Relaxed point defects in ZrSn3O8 (Cmmm)

Each is one defect in a periodic cell, named by the atoms that it adds and removes. Nearby atoms may have rearranged, and its site needn't be the most stable one. Unless it was free, the lattice is the bulk crystal's, which may come from another functional.

Sn in place of one O atom (O63Sn25Zr8, charge +2), loosely relaxed in r2SCAN:
96
Lattice="6.7923 -6.7591 -6.4351 6.7923 6.7591 -6.4351 6.7923 -6.7591 6.4351" pbc="T T T"
O 13.719 -1.409 -11.318
O 14.934 -3.175 -9.651
O 11.383 0.007 -9.651
O 10.216 -2.079 -8.085
O 10.192 -4.717 -8.044
O 17.004 -4.73 -8.033
Sn 13.534 -3.435 -7.994
O 13.708 -1.407 -7.995
Sn 10.133 -0.036 -8.029
O 10.216 2.027 -8.034
O 8.121 -3.222 -6.486
Zr 6.833 -0.027 -6.471
O 8.102 3.354 -6.466
Zr 13.637 -6.784 -6.408
Zr 10.185 -3.361 -6.447
O 12.264 -3.39 -6.395
O 14.896 -3.402 -6.411
O 11.494 -0.101 -6.448
O 8.891 -0.04 -6.405
Zr 13.597 -0.047 -6.411
O 6.707 -5.228 -5.192
Sn 10.351 -6.759 -4.893
Sn 6.824 -3.235 -4.911
Sn 6.743 3.325 -4.88
O 13.582 -8.062 -4.782
Sn 16.932 -6.795 -4.844
O 13.576 -5.431 -4.833
O 10.105 -4.741 -4.806
O 17.016 -4.734 -4.84
Sn 13.584 -3.376 -4.803
O 10.164 -2.087 -4.785
O 6.773 -1.26 -4.761
O 13.593 -1.328 -4.767
Sn 10.219 -0.031 -4.813
O 6.857 1.332 -4.831
O 10.209 2.035 -4.839
Sn 8.109 -7.739 -3.218
O 11.548 -6.721 -3.223
Sn 13.611 -6.726 -3.221
O 15.631 -6.74 -3.222
Sn 6.324 -5.777 -3.221
O 5.519 -3.69 -3.218
O 8.067 -3.447 -3.221
Sn 10.174 -3.409 -3.22
O 12.243 -3.425 -3.222
O 14.914 -3.429 -3.222
Sn 16.955 -3.446 -3.22
O 4.746 0.05 -3.224
O 8.884 0.032 -3.221
O 11.532 0.016 -3.222
Sn 6.813 0.081 -3.221
Sn 3.407 3.342 -3.22
O 5.494 3.332 -3.22
Sn 10.287 3.257 -3.217
O 10.157 -8.844 -1.685
O 13.591 -8.062 -1.661
O 3.463 -2.084 -1.679
O 10.164 -2.085 -1.658
O 6.776 -1.26 -1.681
O 13.599 -1.328 -1.674
Sn 13.61 -10.137 -1.633
Sn 10.331 -6.761 -1.557
O 13.575 -5.431 -1.61
O 10.108 -4.737 -1.633
Sn 13.584 -3.376 -1.641
Sn 3.404 -0.013 -1.649
Sn 10.224 -0.032 -1.628
O 6.861 1.332 -1.612
Sn 6.823 -3.234 -1.53
O 6.715 -5.228 -1.251
O 12.271 -9.946 -0.063
O 4.754 -0.011 -0.067
Zr 10.188 -10.112 0.013
O 8.929 -6.836 -0.003
O 11.539 -6.771 0.048
Zr 3.393 -3.355 -0.017
Zr 10.187 -3.359 0.005
O 12.267 -3.384 -0.045
O 8.12 -3.215 0.045
O 2.145 -0.07 0.003
O 11.498 -0.109 0.009
O 8.898 -0.041 -0.033
Zr 13.601 -0.046 -0.03
O 5.475 -3.192 0.058
Sn 10.197 -6.771 1.635
O 6.819 -5.431 1.625
O 10.191 -4.715 1.6
Sn 6.817 -3.378 1.627
O 10.219 -2.079 1.647
O 10.258 -8.844 1.676
O 3.345 -2.072 1.686
O 8.876 -6.766 3.212
Sn 6.81 -6.732 3.215
O 5.505 -3.391 3.214
O 8.141 -3.381 3.214
O 6.818 -5.431 4.804

Sn in place of one O atom (O63Sn25Zr8, charge +4), loosely relaxed in r2SCAN:
96
Lattice="6.7923 -6.7591 -6.4351 6.7923 6.7591 -6.4351 6.7923 -6.7591 6.4351" pbc="T T T"
O 13.672 -1.246 -11.436
O 14.882 -3.262 -9.672
O 11.544 -0.068 -9.7
O 12.234 -3.308 -9.637
Sn 13.629 -0.05 -9.644
O 10.174 2.015 -8.197
O 10.151 -4.72 -8.09
O 16.929 -4.733 -8.109
Sn 10.239 -0.054 -8.071
Sn 13.578 -3.361 -8.045
O 10.222 -2.076 -8.02
O 13.556 -1.304 -8.016
O 11.427 -6.665 -6.436
Zr 13.595 -6.683 -6.436
O 15.634 -6.727 -6.436
O 18.137 -6.742 -6.436
Zr 16.941 -3.499 -6.436
O 8.08 -3.41 -6.436
Zr 10.191 -3.424 -6.436
O 12.279 -3.429 -6.436
O 14.885 -3.439 -6.436
Zr 6.827 0.077 -6.436
O 8.941 0.089 -6.436
O 11.482 0.321 -6.436
Zr 10.396 2.908 -6.435
O 8.147 3.432 -6.435
O 10.222 -2.076 -4.852
O 6.782 -1.309 -4.873
O 13.558 -1.304 -4.855
O 13.543 -8.057 -4.838
Sn 16.889 -6.793 -4.779
O 13.555 -5.426 -4.758
O 10.152 -4.72 -4.781
O 16.929 -4.733 -4.762
Sn 13.578 -3.361 -4.826
Sn 6.808 -3.32 -4.787
Sn 10.239 -0.054 -4.8
O 6.842 1.343 -4.784
Sn 6.707 3.361 -4.779
Sn 10.381 -6.715 -4.686
O 6.905 -5.388 -4.682
O 10.174 2.014 -4.674
O 4.795 -0.055 -3.312
O 8.862 -0.086 -3.262
Sn 10.166 -10.087 -3.2
O 12.244 -10.071 -3.233
Sn 16.969 -10.104 -3.229
O 14.925 -10.04 -3.218
O 8.924 -6.872 -3.219
Sn 13.629 -6.788 -3.201
O 15.654 -6.845 -3.174
O 5.452 -3.312 -3.203
O 8.133 -3.281 -3.218
Sn 10.177 -3.345 -3.207
O 12.234 -3.307 -3.234
O 14.883 -3.262 -3.199
O 11.545 -0.069 -3.171
Sn 13.629 -0.05 -3.228
Sn 6.838 -0.029 -3.235
O 11.586 -6.814 -3.125
Sn 3.589 0.043 -1.75
O 6.834 -5.418 -1.677
O 13.635 -5.416 -1.652
O 10.198 -4.716 -1.666
Sn 13.5 -3.398 -1.657
Sn 10.097 -0.033 -1.658
O 6.762 1.332 -1.679
Sn 13.6 -10.08 -1.649
O 10.251 -8.841 -1.56
O 13.573 -8.069 -1.564
Sn 10.202 -6.778 -1.576
Sn 6.827 -3.354 -1.635
O 10.184 -2.068 -1.587
O 6.75 -1.297 -1.598
O 3.317 -2.068 -1.477
O 13.674 -1.246 -1.435
Zr 13.155 -12.915 0
O 12.344 -10.629 0
O 8.89 -6.72 -0.001
O 11.518 -6.702 -0.001
Zr 6.822 -6.649 0
Zr 10.168 -3.451 -0.001
O 5.524 -3.414 -0.001
O 8.093 -3.411 0
O 12.302 -3.433 -0.001
Sn 1.746 -1.337 0.001
O 3.319 -2.069 1.477
O 10.253 -8.841 1.558
Sn 10.201 -6.779 1.574
Sn 6.826 -3.354 1.634
O 10.185 -2.068 1.587
O 6.834 -5.418 1.676
O 10.198 -4.717 1.665
Sn 10.166 -10.085 3.198
O 8.925 -6.871 3.219
O 6.905 -5.389 4.681

Sn in place of one O atom (O63Sn25Zr8, charge +6), loosely relaxed in r2SCAN:
96
Lattice="6.7923 -6.7591 -6.4351 6.7923 6.7591 -6.4351 6.7923 -6.7591 6.4351" pbc="T T T"
O 13.852 -1.176 -11.534
O 14.867 -3.255 -9.69
O 11.575 -0.08 -9.727
O 12.225 -3.267 -9.645
Sn 16.937 -3.341 -9.605
O 10.177 2.014 -8.242
O 10.136 -4.707 -8.102
O 16.92 -4.745 -8.098
Sn 10.259 -0.061 -8.09
Sn 13.559 -3.338 -8.042
O 10.235 -2.072 -8.021
O 13.557 -1.279 -8.018
O 15.609 -6.704 -6.435
O 11.292 -6.639 -6.436
Zr 13.591 -6.631 -6.436
O 14.865 -3.454 -6.436
Zr 16.924 -3.502 -6.435
O 8.072 -3.419 -6.436
Zr 10.173 -3.41 -6.435
O 12.262 -3.415 -6.436
Zr 6.858 0.022 -6.436
O 8.977 0.096 -6.435
O 11.47 0.465 -6.436
Zr 10.467 2.75 -6.436
O 8.148 3.196 -6.435
O 13.505 -8.037 -4.863
O 10.236 -2.071 -4.85
O 6.808 -1.33 -4.867
O 13.558 -1.279 -4.853
Sn 16.886 -6.798 -4.787
O 10.138 -4.706 -4.769
O 16.921 -4.745 -4.773
Sn 6.793 -3.329 -4.785
Sn 13.559 -3.338 -4.83
Sn 10.259 -0.061 -4.78
O 6.829 1.288 -4.779
Sn 6.678 3.268 -4.763
O 6.925 -5.387 -4.69
O 13.491 -5.416 -4.739
Sn 10.443 -6.668 -4.613
O 10.177 2.014 -4.629
O 4.823 -0.103 -3.363
Sn 16.937 -3.341 -3.266
O 8.876 -0.091 -3.257
Sn 16.95 -10.088 -3.239
O 12.215 -10.048 -3.245
O 14.91 -10.026 -3.22
O 15.668 -6.851 -3.179
Sn 6.868 -6.772 -3.197
O 8.949 -6.849 -3.213
Sn 13.651 -6.816 -3.208
O 5.423 -3.288 -3.191
O 8.117 -3.267 -3.216
Sn 10.158 -3.329 -3.196
O 12.225 -3.266 -3.227
O 14.867 -3.256 -3.181
Sn 6.86 -0.057 -3.228
O 11.615 -6.864 -3.073
O 11.576 -0.08 -3.144
Sn 3.652 0.091 -1.822
Sn 13.585 -10.089 -1.651
O 13.621 -5.471 -1.657
O 6.834 -5.391 -1.674
O 10.233 -4.714 -1.667
Sn 13.47 -3.491 -1.674
O 6.699 1.343 -1.698
O 10.215 -8.844 -1.56
O 13.599 -8.09 -1.569
Sn 10.213 -6.778 -1.553
Sn 6.823 -3.328 -1.634
O 10.167 -2.066 -1.578
O 6.711 -1.277 -1.573
Sn 10.095 -0.039 -1.648
O 3.232 -1.977 -1.398
O 13.85 -1.18 -1.341
Zr 13.131 -12.914 0
O 12.33 -10.641 0
O 8.891 -6.693 -0.001
O 11.539 -6.729 -0.001
Zr 6.836 -6.622 0
Zr 10.148 -3.454 0
O 5.515 -3.375 0
O 8.086 -3.405 0
O 12.321 -3.367 0
Sn 1.75 -1.642 -0.002
O 11.343 -0.023 0
O 3.231 -1.976 1.396
O 10.217 -8.844 1.559
Sn 10.213 -6.779 1.552
Sn 6.823 -3.328 1.634
O 10.168 -2.066 1.577
O 6.834 -5.391 1.674
O 10.233 -4.714 1.667
Sn 6.868 -6.773 3.196
O 8.95 -6.85 3.213
O 6.927 -5.389 4.69

Sn in place of one O atom (O63Sn25Zr8, charge +3, atomic moments summing to 0.8 μB), loosely relaxed in r2SCAN:
96
Lattice="6.7923 -6.7591 -6.4351 6.7923 6.7591 -6.4351 6.7923 -6.7591 6.4351" pbc="T T T"
O 13.693 -1.385 -11.253
O 14.934 -3.218 -9.655
O 11.41 -0.014 -9.655
O 10.211 -2.075 -8.089
O 13.692 -1.385 -8.058
O 10.188 -4.715 -8.039
O 17.005 -4.721 -8.024
Sn 13.514 -3.432 -7.996
Sn 10.136 -0.035 -8.028
O 10.221 2.03 -8.036
O 8.113 -3.232 -6.481
O 11.509 -0.091 -6.457
Zr 6.85 -0.02 -6.464
O 8.091 3.376 -6.458
Zr 13.645 -6.779 -6.413
Zr 10.181 -3.351 -6.449
O 12.26 -3.368 -6.395
O 14.884 -3.383 -6.419
Zr 13.608 -0.076 -6.407
O 8.902 -0.035 -6.405
O 6.767 -5.26 -5.112
Sn 10.37 -6.738 -4.918
Sn 6.826 -3.23 -4.907
O 10.214 2.04 -4.851
Sn 6.721 3.327 -4.88
O 13.573 -8.064 -4.783
Sn 16.93 -6.794 -4.849
O 13.562 -5.434 -4.828
O 10.112 -4.736 -4.808
O 17.016 -4.729 -4.84
Sn 13.578 -3.379 -4.802
O 10.16 -2.081 -4.785
O 6.783 -1.259 -4.76
O 13.599 -1.327 -4.768
Sn 10.229 -0.028 -4.814
O 6.858 1.336 -4.832
Sn 8.188 -7.846 -3.221
O 11.518 -6.725 -3.221
Sn 13.608 -6.734 -3.221
O 15.641 -6.736 -3.221
Sn 6.291 -5.749 -3.22
O 5.513 -3.695 -3.22
O 8.065 -3.46 -3.22
Sn 10.174 -3.403 -3.22
O 12.24 -3.417 -3.221
O 14.905 -3.431 -3.221
Sn 16.942 -3.434 -3.221
O 4.749 0.048 -3.221
O 8.892 0.046 -3.221
O 11.54 0.031 -3.221
Sn 6.817 0.086 -3.221
Sn 10.296 3.233 -3.219
Sn 3.398 3.338 -3.22
O 5.483 3.326 -3.22
O 10.097 -8.807 -1.72
O 13.574 -8.064 -1.658
O 3.456 -2.081 -1.679
O 10.16 -2.081 -1.657
O 6.784 -1.258 -1.682
O 13.6 -1.327 -1.674
Sn 3.406 -0.011 -1.653
Sn 13.607 -10.138 -1.631
O 13.562 -5.434 -1.614
O 10.114 -4.735 -1.633
Sn 13.577 -3.379 -1.641
Sn 10.229 -0.029 -1.628
O 6.858 1.336 -1.61
Sn 10.366 -6.737 -1.525
Sn 6.825 -3.229 -1.534
O 6.768 -5.259 -1.329
O 12.266 -9.98 -0.053
O 4.763 -0.018 -0.083
Zr 10.175 -10.107 0.014
O 8.939 -6.838 -0.013
O 12.26 -3.366 -0.047
Zr 3.382 -3.349 -0.02
Zr 10.18 -3.35 0.009
O 5.472 -3.221 0.048
O 8.113 -3.23 0.041
O 2.148 -0.078 0.007
O 11.51 -0.094 0.016
Zr 13.61 -0.075 -0.034
O 8.903 -0.036 -0.036
O 11.554 -6.777 0.074
Sn 10.199 -6.769 1.645
O 6.821 -5.435 1.601
O 10.188 -4.714 1.597
Sn 6.814 -3.379 1.625
O 10.213 -2.075 1.65
O 10.25 -8.84 1.674
O 3.302 -2.045 1.716
O 8.872 -6.761 3.214
Sn 6.812 -6.72 3.214
O 5.504 -3.399 3.215
O 8.133 -3.387 3.214
O 6.821 -5.436 4.828

Sn in place of one O atom (O63Sn25Zr8, charge +1, atomic moments summing to 0.8 μB), loosely relaxed in r2SCAN:
96
Lattice="6.7923 -6.7591 -6.4351 6.7923 6.7591 -6.4351 6.7923 -6.7591 6.4351" pbc="T T T"
O 13.702 -1.397 -11.324
O 14.955 -3.145 -9.655
O 11.359 0.011 -9.656
O 10.212 -4.711 -8.056
O 10.217 -2.073 -8.085
O 16.993 -4.752 -8.04
Sn 13.559 -3.414 -8.001
O 13.7 -1.396 -7.987
Sn 10.109 -0.038 -8.027
O 10.214 2.014 -8.045
O 8.134 -3.233 -6.488
O 11.48 -0.093 -6.454
O 8.115 3.361 -6.47
Zr 13.595 -6.77 -6.402
Zr 10.204 -3.379 -6.446
O 12.28 -3.385 -6.404
O 14.907 -3.398 -6.407
O 8.869 -0.044 -6.405
Zr 13.59 -0.049 -6.408
O 6.711 -5.233 -5.179
Sn 10.256 -6.771 -4.884
Sn 6.841 -3.236 -4.91
Sn 6.767 3.345 -4.874
O 13.592 -8.066 -4.79
Sn 16.901 -6.798 -4.85
O 13.588 -5.425 -4.829
O 10.137 -4.701 -4.816
O 17.007 -4.746 -4.832
Sn 13.592 -3.374 -4.806
O 10.168 -2.077 -4.79
O 6.763 -1.258 -4.766
O 13.569 -1.331 -4.763
Sn 10.212 -0.036 -4.816
O 6.853 1.344 -4.825
O 10.201 2.007 -4.835
Sn 8.147 -7.671 -3.22
O 15.606 -6.751 -3.221
O 11.542 -6.71 -3.221
Sn 13.576 -6.733 -3.221
Sn 6.289 -5.776 -3.221
O 5.53 -3.691 -3.221
Sn 16.96 -3.454 -3.221
O 8.081 -3.428 -3.221
Sn 10.191 -3.397 -3.22
O 12.256 -3.421 -3.22
O 14.919 -3.415 -3.221
O 4.752 0.047 -3.222
O 8.872 0.015 -3.221
O 11.524 0.009 -3.221
Sn 6.814 0.08 -3.221
O 5.507 3.345 -3.22
Sn 10.3 3.25 -3.22
Sn 3.42 3.355 -3.22
O 10.239 -8.91 -1.659
O 13.591 -8.066 -1.651
O 3.484 -2.095 -1.686
O 10.167 -2.077 -1.651
O 6.763 -1.258 -1.676
O 13.568 -1.331 -1.679
Sn 3.409 -0.017 -1.653
Sn 13.615 -10.136 -1.633
Sn 10.259 -6.772 -1.558
O 13.587 -5.425 -1.612
O 10.139 -4.702 -1.624
Sn 13.592 -3.374 -1.636
Sn 10.211 -0.036 -1.626
O 6.852 1.344 -1.617
Sn 6.841 -3.235 -1.532
O 6.71 -5.232 -1.263
O 2.105 -0.068 -0.097
Zr 10.208 -10.116 0.007
O 12.29 -9.968 -0.049
O 11.515 -6.764 0.034
Zr 13.596 -6.771 -0.039
Zr 3.416 -3.357 -0.013
Zr 10.203 -3.379 0.005
O 12.28 -3.384 -0.036
O 5.498 -3.208 0.043
O 8.134 -3.233 0.047
O 11.48 -0.095 0.012
Zr 13.59 -0.05 -0.034
O 4.722 -0.006 -0.04
O 8.869 -0.044 -0.037
O 8.898 -6.826 0.088
Sn 10.2 -6.775 1.646
O 6.8 -5.426 1.629
O 10.212 -4.711 1.616
Sn 6.823 -3.376 1.627
O 10.217 -2.074 1.645
O 10.276 -8.854 1.68
O 3.444 -2.151 1.654
O 8.872 -6.772 3.214
Sn 6.801 -6.73 3.214
O 5.522 -3.405 3.215
O 8.151 -3.381 3.215
O 6.799 -5.427 4.8

Sn in place of one O atom (O63Sn25Zr8, charge +5, atomic moments summing to 0.7 μB), loosely relaxed in r2SCAN:
96
Lattice="6.7923 -6.7591 -6.4351 6.7923 6.7591 -6.4351 6.7923 -6.7591 6.4351" pbc="T T T"
O 13.754 -1.23 -11.481
O 14.873 -3.254 -9.677
O 11.559 -0.077 -9.715
O 12.231 -3.283 -9.644
O 10.169 2.014 -8.228
O 10.146 -4.715 -8.096
O 16.927 -4.736 -8.106
Sn 10.246 -0.057 -8.082
Sn 13.567 -3.346 -8.042
O 10.234 -2.072 -8.017
O 13.549 -1.287 -8.01
O 11.367 -6.655 -6.436
O 15.623 -6.705 -6.436
Zr 13.594 -6.649 -6.436
Zr 16.932 -3.503 -6.436
O 8.077 -3.417 -6.436
Zr 10.18 -3.419 -6.436
O 12.269 -3.429 -6.436
O 14.874 -3.449 -6.436
Zr 6.841 0.048 -6.436
O 8.959 0.093 -6.435
O 11.467 0.436 -6.436
Zr 10.437 2.808 -6.436
O 8.155 3.315 -6.435
O 13.528 -8.044 -4.852
O 10.235 -2.072 -4.854
O 6.794 -1.32 -4.871
O 13.55 -1.287 -4.861
Sn 16.886 -6.794 -4.783
O 10.147 -4.715 -4.774
O 16.927 -4.736 -4.765
Sn 6.798 -3.326 -4.788
Sn 13.567 -3.346 -4.829
Sn 10.247 -0.057 -4.789
O 6.837 1.318 -4.782
Sn 6.698 3.318 -4.775
O 6.914 -5.395 -4.69
O 13.523 -5.42 -4.745
Sn 10.415 -6.693 -4.649
O 10.17 2.014 -4.643
O 4.809 -0.08 -3.338
O 8.869 -0.092 -3.259
Sn 10.153 -10.086 -3.186
O 12.228 -10.057 -3.239
Sn 16.961 -10.093 -3.234
O 14.918 -10.034 -3.215
O 8.935 -6.867 -3.222
O 15.662 -6.851 -3.177
Sn 6.849 -6.796 -3.203
Sn 13.642 -6.802 -3.202
O 5.436 -3.298 -3.197
O 8.126 -3.276 -3.221
Sn 10.169 -3.333 -3.202
O 12.231 -3.282 -3.227
O 14.873 -3.254 -3.194
O 11.559 -0.078 -3.156
Sn 6.85 -0.043 -3.234
O 11.601 -6.839 -3.099
Sn 3.623 0.066 -1.787
O 6.834 -5.403 -1.684
O 13.63 -5.441 -1.654
O 10.214 -4.715 -1.67
Sn 13.491 -3.44 -1.661
Sn 10.094 -0.034 -1.653
O 6.731 1.339 -1.692
Sn 13.59 -10.086 -1.648
O 10.231 -8.84 -1.558
O 13.585 -8.08 -1.566
Sn 10.206 -6.777 -1.565
Sn 6.826 -3.337 -1.636
O 10.171 -2.066 -1.58
O 6.735 -1.285 -1.584
O 3.279 -2.034 -1.437
O 13.755 -1.231 -1.391
Zr 13.149 -12.934 0
O 12.336 -10.632 0
O 8.889 -6.698 -0.001
O 11.526 -6.714 -0.001
Zr 6.83 -6.619 0
Zr 10.16 -3.456 -0.001
O 5.521 -3.394 0
O 8.089 -3.418 0
O 12.309 -3.405 -0.001
Sn 1.766 -1.494 0
O 11.345 -0.001 0
O 3.279 -2.034 1.437
O 10.232 -8.84 1.557
Sn 10.206 -6.778 1.564
Sn 6.826 -3.337 1.635
O 10.172 -2.066 1.579
O 6.834 -5.404 1.683
O 10.214 -4.715 1.669
Sn 10.153 -10.086 3.185
O 8.936 -6.867 3.221
Sn 6.85 -6.797 3.202
O 6.914 -5.396 4.69
